Relaxed structures: Pnnm FeAs2(010) on P3221 SiO2(10-10)

5 cells of FeAs2(010) on 3 of SiO2(10-10), with [100] along [0001]; the film is strained by +2.7% and +2.1% in the plane and −0.6% along its normal. The learned potential PET-MAD placed the film on the substrate, for up to three pairs of terminations. DFT then relaxed up to 6 Å on each side of the interface, with the rest of the substrate held and the rest of the film rigid, and the same atoms of each slab alone.

The interface (80 As, 40 Fe, 90 O and 45 Si atoms), relaxed in r2SCAN+rVV10:
255
Lattice="0 5.3827 0 -14.622 0 0 0 0 60.48" pbc="T T F"
O -10.149 4.505 7.926
O -5.275 4.505 7.926
O -0.401 4.505 7.926
Si -9.779 3.753 9.177
Si -4.905 3.753 9.177
Si -0.031 3.753 9.177
O -10.487 2.419 9.719
O -5.613 2.419 9.719
O -0.739 2.419 9.719
O -13.547 4.196 10.273
O -8.673 4.196 10.273
O -3.799 4.196 10.273
O -12.494 1.178 10.863
O -7.62 1.178 10.863
O -2.746 1.178 10.863
Si -11.027 1.794 11.108
Si -6.153 1.794 11.108
Si -1.279 1.794 11.108
Si -13.462 5.38 11.384
Si -8.588 5.38 11.384
Si -3.714 5.38 11.384
O -10.067 0.599 11.615
O -5.193 0.599 11.615
O -0.319 0.599 11.615
O -11.06 2.972 12.211
O -6.186 2.972 12.211
O -1.312 2.972 12.211
O -12.926 4.76 12.768
O -8.052 4.76 12.768
O -3.178 4.76 12.768
Si -12.003 3.579 13.371
Si -7.129 3.579 13.371
Si -2.255 3.579 13.371
O -12.946 2.396 13.935
O -8.072 2.396 13.935
O -3.198 2.396 13.935
O -11.078 4.193 14.536
O -6.204 4.193 14.536
O -1.33 4.193 14.536
O -10.093 1.19 15.104
O -5.219 1.19 15.104
O -0.345 1.19 15.104
Si -13.49 1.794 15.33
Si -8.616 1.794 15.33
Si -3.742 1.794 15.33
Si -11.053 0 15.63
Si -6.179 0 15.63
Si -1.305 0 15.63
O -12.53 0.604 15.856
O -7.656 0.604 15.856
O -2.782 0.604 15.856
O -13.515 2.984 16.424
O -8.641 2.984 16.424
O -3.767 2.984 16.424
O -10.51 4.779 17.022
O -5.636 4.779 17.022
O -0.762 4.779 17.022
Si -14.449 3.588 17.591
Si -9.575 3.588 17.591
Si -4.701 3.588 17.591
O -10.51 2.398 18.159
O -5.636 2.398 18.159
O -0.762 2.398 18.159
O -13.515 4.193 18.757
O -8.641 4.193 18.757
O -3.767 4.193 18.757
O -12.53 1.19 19.325
O -7.656 1.19 19.325
O -2.782 1.19 19.325
Si -11.053 1.794 19.551
Si -6.179 1.794 19.551
Si -1.305 1.794 19.551
Si -13.49 0 19.851
Si -8.616 0 19.851
Si -3.742 0 19.851
O -10.093 0.604 20.077
O -5.219 0.604 20.077
O -0.345 0.604 20.077
O -11.078 2.984 20.645
O -6.204 2.984 20.645
O -1.33 2.984 20.645
O -12.947 4.779 21.243
O -8.073 4.779 21.243
O -3.199 4.779 21.243
Si -12.012 3.588 21.812
Si -7.138 3.588 21.812
Si -2.264 3.588 21.812
O -12.947 2.398 22.38
O -8.073 2.398 22.38
O -3.199 2.398 22.38
O -11.078 4.193 22.978
O -6.204 4.193 22.978
O -1.33 4.193 22.978
O -10.093 1.19 23.546
O -5.219 1.19 23.546
O -0.345 1.19 23.546
Si -13.49 1.794 23.772
Si -8.616 1.794 23.772
Si -3.742 1.794 23.772
Si -6.171 0.007 24.061
Si -1.303 0.007 24.063
Si -11.039 5.375 24.083
O -12.513 0.61 24.294
O -7.655 0.595 24.291
O -2.786 0.596 24.292
O -13.631 2.9 24.938
O -8.656 2.941 24.922
O -3.733 2.982 24.854
O -5.532 4.838 25.419
O -10.475 4.765 25.47
O -0.709 4.843 25.452
Si -4.661 3.617 25.999
Si -14.573 3.563 26.071
Si -9.508 3.633 26.111
O -5.721 2.538 26.53
O -1.104 2.646 26.721
O -10.387 2.54 26.898
O -3.663 4.105 27.189
O -8.483 4.374 27.152
O -13.545 3.992 27.251
O -12.272 0.879 27.536
O -7.732 1.52 27.811
O -5.456 0.399 27.946
O -2.88 1.145 27.879
Si -6.14 1.877 27.937
O -0.238 0.701 28.06
Si -1.408 1.823 28.09
Si -13.449 5.348 28.108
Si -11.052 1.76 28.157
Si -3.927 5.349 28.178
Si -8.466 0.163 28.257
O -9.968 0.595 28.668
O -5.722 2.683 29.21
O -11.535 2.673 29.333
O -1.395 2.584 29.504
As -7.349 4.824 30.324
As -13.283 4.769 30.397
As -4.184 4.774 30.443
As -1.504 4.91 30.428
Fe -5.772 3.186 31.081
As -10.225 4.657 31.144
Fe -11.949 3.108 31.187
Fe -0.192 3.16 31.223
Fe -8.497 3.147 31.336
Fe -2.813 3.109 31.291
As -13.276 1.378 31.902
As -7.208 1.375 31.91
As -4.329 1.409 31.91
As -10.235 1.592 31.954
As -1.466 1.348 32.07
As -11.847 4.009 33.333
As -5.793 4.061 33.257
As -0.06 4.052 33.319
As -8.671 4.022 33.406
As -2.925 4.035 33.362
Fe -10.239 0.358 34.041
Fe -13.198 0.39 34.104
Fe -7.254 0.38 34.095
Fe -4.38 0.386 34.099
Fe -1.47 0.387 34.172
As -8.756 2.038 34.939
As -11.72 2.059 34.922
As -5.824 2.113 34.89
As -2.925 2.088 34.947
As -0.019 2.103 34.928
As -13.158 4.792 36.262
As -10.234 4.792 36.262
As -7.309 4.792 36.262
As -4.385 4.792 36.262
As -1.46 4.792 36.262
Fe -14.62 3.073 37.067
Fe -11.696 3.073 37.067
Fe -8.771 3.073 37.067
Fe -5.847 3.073 37.067
Fe -2.923 3.073 37.067
As -13.157 1.353 37.873
As -10.233 1.353 37.873
As -7.309 1.353 37.873
As -4.384 1.353 37.873
As -1.46 1.353 37.873
As -14.62 4.045 39.22
As -11.695 4.045 39.22
As -8.771 4.045 39.22
As -5.847 4.045 39.22
As -2.922 4.045 39.22
Fe -13.158 0.381 40.025
Fe -10.234 0.381 40.025
Fe -7.309 0.381 40.025
Fe -4.385 0.381 40.025
Fe -1.46 0.381 40.025
As -14.62 2.1 40.832
As -11.696 2.1 40.832
As -8.771 2.1 40.832
As -5.847 2.1 40.832
As -2.923 2.1 40.832
As -13.158 4.792 42.178
As -10.234 4.792 42.178
As -7.309 4.792 42.178
As -4.385 4.792 42.178
As -1.46 4.792 42.178
Fe -14.62 3.073 42.983
Fe -11.696 3.073 42.983
Fe -8.771 3.073 42.983
Fe -5.847 3.073 42.983
Fe -2.923 3.073 42.983
As -13.157 1.353 43.79
As -10.233 1.353 43.79
As -7.309 1.353 43.79
As -4.384 1.353 43.79
As -1.46 1.353 43.79
As -14.62 4.045 45.136
As -11.695 4.045 45.136
As -8.771 4.045 45.136
As -5.847 4.045 45.136
As -2.922 4.045 45.136
Fe -13.158 0.381 45.942
Fe -10.234 0.381 45.942
Fe -7.309 0.381 45.942
Fe -4.385 0.381 45.942
Fe -1.46 0.381 45.942
As -14.62 2.1 46.748
As -11.696 2.1 46.748
As -8.771 2.1 46.748
As -5.847 2.1 46.748
As -2.923 2.1 46.748
As -13.156 4.766 48.071
As -10.232 4.766 48.071
As -7.308 4.766 48.071
As -4.383 4.766 48.071
As -1.459 4.766 48.071
Fe -14.617 3.074 48.88
Fe -11.693 3.074 48.88
Fe -8.769 3.074 48.88
Fe -5.844 3.074 48.88
Fe -2.92 3.074 48.88
As -13.156 1.356 49.642
As -10.232 1.356 49.642
As -7.307 1.356 49.642
As -4.383 1.356 49.642
As -1.459 1.356 49.642
As -14.614 4.071 51.042
As -11.69 4.071 51.042
As -8.766 4.071 51.042
As -5.841 4.071 51.042
As -2.917 4.071 51.042
Fe -13.159 0.447 51.71
Fe -10.235 0.447 51.71
Fe -7.31 0.447 51.71
Fe -4.386 0.447 51.71
Fe -1.462 0.447 51.71
As -14.618 2.055 52.592
As -11.694 2.055 52.592
As -8.77 2.055 52.592
As -5.845 2.055 52.592
As -2.921 2.055 52.592

The strained slab of Pnnm FeAs2(010) alone (80 As and 40 Fe atoms), relaxed in r2SCAN+rVV10:
120
Lattice="0 5.3827 0 -14.622 0 0 0 0 35.84" pbc="T T F"
As -13.156 4.736 6.736
As -10.232 4.736 6.736
As -7.307 4.736 6.736
As -4.383 4.736 6.736
As -1.458 4.736 6.736
Fe -14.618 3.146 7.708
Fe -11.694 3.146 7.708
Fe -8.77 3.146 7.708
Fe -5.845 3.146 7.708
Fe -2.921 3.146 7.708
As -13.156 1.353 8.328
As -10.232 1.353 8.328
As -7.307 1.353 8.328
As -4.383 1.353 8.328
As -1.459 1.353 8.328
As -14.618 4.079 9.747
As -11.694 4.079 9.747
As -8.77 4.079 9.747
As -5.845 4.079 9.747
As -2.921 4.079 9.747
Fe -13.156 0.407 10.524
Fe -10.232 0.407 10.524
Fe -7.307 0.407 10.524
Fe -4.383 0.407 10.524
Fe -1.459 0.407 10.524
As -14.618 2.115 11.333
As -11.694 2.115 11.333
As -8.77 2.115 11.333
As -5.845 2.115 11.333
As -2.921 2.115 11.333
As -13.156 4.825 12.677
As -10.232 4.825 12.677
As -7.307 4.825 12.677
As -4.383 4.825 12.677
As -1.459 4.825 12.677
Fe -14.618 3.106 13.482
Fe -11.694 3.106 13.482
Fe -8.77 3.106 13.482
Fe -5.845 3.106 13.482
Fe -2.921 3.106 13.482
As -13.156 1.387 14.289
As -10.231 1.387 14.289
As -7.307 1.387 14.289
As -4.382 1.387 14.289
As -1.458 1.387 14.289
As -14.618 4.078 15.635
As -11.694 4.078 15.635
As -8.769 4.078 15.635
As -5.845 4.078 15.635
As -2.92 4.078 15.635
Fe -13.156 0.415 16.441
Fe -10.232 0.415 16.441
Fe -7.308 0.415 16.441
Fe -4.383 0.415 16.441
Fe -1.459 0.415 16.441
As -14.618 2.134 17.247
As -11.694 2.134 17.247
As -8.77 2.134 17.247
As -5.845 2.134 17.247
As -2.921 2.134 17.247
As -13.156 4.825 18.593
As -10.232 4.825 18.593
As -7.307 4.825 18.593
As -4.383 4.825 18.593
As -1.459 4.825 18.593
Fe -14.618 3.106 19.399
Fe -11.694 3.106 19.399
Fe -8.77 3.106 19.399
Fe -5.845 3.106 19.399
Fe -2.921 3.106 19.399
As -13.156 1.387 20.205
As -10.231 1.387 20.205
As -7.307 1.387 20.205
As -4.382 1.387 20.205
As -1.458 1.387 20.205
As -14.618 4.078 21.552
As -11.694 4.078 21.552
As -8.769 4.078 21.552
As -5.845 4.078 21.552
As -2.92 4.078 21.552
Fe -13.156 0.415 22.357
Fe -10.232 0.415 22.357
Fe -7.308 0.415 22.357
Fe -4.383 0.415 22.357
Fe -1.459 0.415 22.357
As -14.618 2.134 23.163
As -11.694 2.134 23.163
As -8.77 2.134 23.163
As -5.845 2.134 23.163
As -2.921 2.134 23.163
As -13.155 4.8 24.486
As -10.23 4.8 24.486
As -7.306 4.8 24.486
As -4.381 4.8 24.486
As -1.457 4.8 24.486
Fe -14.616 3.107 25.295
Fe -11.691 3.107 25.295
Fe -8.767 3.107 25.295
Fe -5.842 3.107 25.295
Fe -2.918 3.107 25.295
As -13.154 1.389 26.058
As -10.23 1.389 26.058
As -7.306 1.389 26.058
As -4.381 1.389 26.058
As -1.457 1.389 26.058
As -14.613 4.104 27.458
As -11.688 4.104 27.458
As -8.764 4.104 27.458
As -5.839 4.104 27.458
As -2.915 4.104 27.458
Fe -13.157 0.48 28.125
Fe -10.233 0.48 28.125
Fe -7.309 0.48 28.125
Fe -4.384 0.48 28.125
Fe -1.46 0.48 28.125
As -14.617 2.089 29.007
As -11.692 2.089 29.007
As -8.768 2.089 29.007
As -5.843 2.089 29.007
As -2.919 2.089 29.007

The interface (80 As, 40 Fe, 90 O and 45 Si atoms), relaxed in r2SCAN+rVV10:
255
Lattice="0 5.3827 0 -14.622 0 0 0 0 57.6" pbc="T T F"
O -13.638 3.945 6.811
O -8.764 3.945 6.811
O -3.89 3.945 6.811
O -11.87 0.761 7.049
O -6.996 0.761 7.049
O -2.122 0.761 7.049
Si -13.154 5.165 7.6
Si -8.28 5.165 7.6
Si -3.406 5.165 7.6
Si -10.784 1.584 7.818
Si -5.91 1.584 7.818
Si -1.036 1.584 7.818
O -14.216 1.032 7.906
O -9.342 1.032 7.906
O -4.468 1.032 7.906
O -11.064 2.802 8.762
O -6.19 2.802 8.762
O -1.316 2.802 8.762
O -12.652 4.863 9.164
O -7.778 4.863 9.164
O -2.904 4.863 9.164
Si -11.986 3.586 9.859
Si -7.112 3.586 9.859
Si -2.238 3.586 9.859
O -12.996 2.469 10.434
O -8.122 2.469 10.434
O -3.248 2.469 10.434
O -11.05 4.16 11.046
O -6.176 4.16 11.046
O -1.302 4.16 11.046
O -10.09 1.18 11.569
O -5.216 1.18 11.569
O -0.342 1.18 11.569
Si -13.493 1.802 11.814
Si -8.619 1.802 11.814
Si -3.745 1.802 11.814
Si -11.053 0 12.115
Si -6.179 0 12.115
Si -1.305 0 12.115
O -12.53 0.604 12.341
O -7.656 0.604 12.341
O -2.782 0.604 12.341
O -13.515 2.984 12.909
O -8.641 2.984 12.909
O -3.767 2.984 12.909
O -10.51 4.779 13.507
O -5.636 4.779 13.507
O -0.762 4.779 13.507
Si -14.449 3.588 14.075
Si -9.575 3.588 14.075
Si -4.701 3.588 14.075
O -10.51 2.398 14.643
O -5.636 2.398 14.643
O -0.762 2.398 14.643
O -13.515 4.193 15.241
O -8.641 4.193 15.241
O -3.767 4.193 15.241
O -12.53 1.19 15.81
O -7.656 1.19 15.81
O -2.782 1.19 15.81
Si -11.053 1.794 16.035
Si -6.179 1.794 16.035
Si -1.305 1.794 16.035
Si -13.49 0 16.336
Si -8.616 0 16.336
Si -3.742 0 16.336
O -10.093 0.604 16.562
O -5.219 0.604 16.562
O -0.345 0.604 16.562
O -11.078 2.984 17.13
O -6.204 2.984 17.13
O -1.33 2.984 17.13
O -12.947 4.779 17.728
O -8.073 4.779 17.728
O -3.199 4.779 17.728
Si -12.012 3.588 18.296
Si -7.138 3.588 18.296
Si -2.264 3.588 18.296
O -12.947 2.398 18.864
O -8.073 2.398 18.864
O -3.199 2.398 18.864
O -11.078 4.193 19.462
O -6.204 4.193 19.462
O -1.33 4.193 19.462
O -10.093 1.19 20.031
O -5.219 1.19 20.031
O -0.345 1.19 20.031
Si -13.49 1.794 20.257
Si -8.616 1.794 20.257
Si -3.742 1.794 20.257
Si -11.053 0 20.557
Si -6.179 0 20.557
Si -1.305 0 20.557
O -12.53 0.604 20.782
O -7.656 0.604 20.782
O -2.782 0.604 20.782
O -13.515 2.984 21.351
O -8.641 2.984 21.351
O -3.767 2.984 21.351
O -10.498 4.765 21.948
O -0.775 4.763 21.943
O -5.635 4.813 21.953
Si -4.638 3.67 22.492
Si -14.319 3.725 22.556
Si -9.441 3.697 22.559
O -5.531 2.485 23.117
O -10.218 2.569 23.426
O -13.258 4.586 23.411
O -0.484 2.699 23.536
O -3.566 4.345 23.474
O -8.387 4.478 23.501
O -2.488 1.209 24.387
O -7.43 1.373 24.523
O -12.195 1.317 24.588
Si -5.905 1.892 24.559
Si -3.534 0.014 24.686
Si -8.292 0.034 24.813
Si -13.207 0.071 24.77
Si -10.684 1.855 24.796
Si -1.062 1.864 24.795
O -5 0.619 24.927
O -0.039 0.665 25.148
O -9.773 0.575 25.19
O -5.627 3.079 25.618
O -12.762 4.443 25.934
O -10.635 2.928 26.024
O -7.663 4.552 26.014
O -3.175 4.558 25.991
O -1.286 2.781 26.131
Si -6.578 3.628 26.812
Si -2.57 3.412 26.931
Si -11.879 3.511 26.906
O -3.517 2.34 27.599
O -12.653 2.392 27.701
O -7.121 2.438 27.697
As -5.537 5.097 28.54
As -14.219 5.165 28.565
As -11.297 5.07 28.708
As -8.471 5.166 28.677
As -2.353 4.992 28.772
Fe -3.852 1.383 29.35
Fe -6.942 1.486 29.434
Fe -12.727 1.455 29.468
Fe -9.828 1.396 29.581
Fe -0.988 1.368 29.579
As -14.188 3.191 30.22
As -5.423 3.185 30.172
As -2.481 3.103 30.324
As -11.285 3.169 30.293
As -8.384 3.185 30.265
As -3.963 0.457 31.531
As -12.732 0.48 31.587
As -9.804 0.475 31.643
As -6.868 0.488 31.559
As -1.02 0.464 31.651
Fe -14.179 4.139 32.403
Fe -11.269 4.145 32.413
Fe -8.331 4.14 32.411
Fe -5.408 4.144 32.36
Fe -2.496 4.122 32.418
As -12.724 2.418 33.202
As -9.795 2.443 33.222
As -6.867 2.42 33.187
As -3.96 2.406 33.176
As -1.02 2.438 33.224
As -14.183 5.109 34.548
As -11.258 5.109 34.548
As -8.334 5.109 34.548
As -5.409 5.109 34.548
As -2.485 5.109 34.548
Fe -12.72 1.445 35.354
Fe -9.796 1.445 35.354
Fe -6.872 1.445 35.354
Fe -3.947 1.445 35.354
Fe -1.023 1.445 35.354
As -14.182 3.165 36.16
As -11.258 3.165 36.16
As -8.333 3.165 36.16
As -5.409 3.165 36.16
As -2.484 3.165 36.16
As -12.72 0.474 37.507
As -9.796 0.474 37.507
As -6.871 0.474 37.507
As -3.947 0.474 37.507
As -1.023 0.474 37.507
Fe -14.183 4.137 38.312
Fe -11.258 4.137 38.312
Fe -8.334 4.137 38.312
Fe -5.41 4.137 38.312
Fe -2.485 4.137 38.312
As -12.72 2.418 39.118
As -9.796 2.418 39.118
As -6.872 2.418 39.118
As -3.947 2.418 39.118
As -1.023 2.418 39.118
As -14.183 5.109 40.465
As -11.258 5.109 40.465
As -8.334 5.109 40.465
As -5.409 5.109 40.465
As -2.485 5.109 40.465
Fe -12.72 1.445 41.27
Fe -9.796 1.445 41.27
Fe -6.872 1.445 41.27
Fe -3.947 1.445 41.27
Fe -1.023 1.445 41.27
As -14.182 3.165 42.076
As -11.258 3.165 42.076
As -8.333 3.165 42.076
As -5.409 3.165 42.076
As -2.484 3.165 42.076
As -12.72 0.474 43.423
As -9.796 0.474 43.423
As -6.871 0.474 43.423
As -3.947 0.474 43.423
As -1.023 0.474 43.423
Fe -14.183 4.137 44.228
Fe -11.258 4.137 44.228
Fe -8.334 4.137 44.228
Fe -5.41 4.137 44.228
Fe -2.485 4.137 44.228
As -12.72 2.418 45.034
As -9.796 2.418 45.034
As -6.872 2.418 45.034
As -3.947 2.418 45.034
As -1.023 2.418 45.034
As -14.181 5.135 46.358
As -11.257 5.135 46.358
As -8.332 5.135 46.358
As -5.408 5.135 46.358
As -2.483 5.135 46.358
Fe -12.718 1.444 47.166
Fe -9.793 1.444 47.166
Fe -6.869 1.444 47.166
Fe -3.945 1.444 47.166
Fe -1.02 1.444 47.166
As -14.181 3.162 47.929
As -11.257 3.162 47.929
As -8.332 3.162 47.929
As -5.408 3.162 47.929
As -2.483 3.162 47.929
As -12.715 0.447 49.329
As -9.79 0.447 49.329
As -6.866 0.447 49.329
As -3.942 0.447 49.329
As -1.017 0.447 49.329
Fe -14.184 4.071 49.996
Fe -11.26 4.071 49.996
Fe -8.335 4.071 49.996
Fe -5.411 4.071 49.996
Fe -2.486 4.071 49.996
As -12.719 2.463 50.878
As -9.794 2.463 50.878
As -6.87 2.463 50.878
As -3.945 2.463 50.878
As -1.021 2.463 50.878
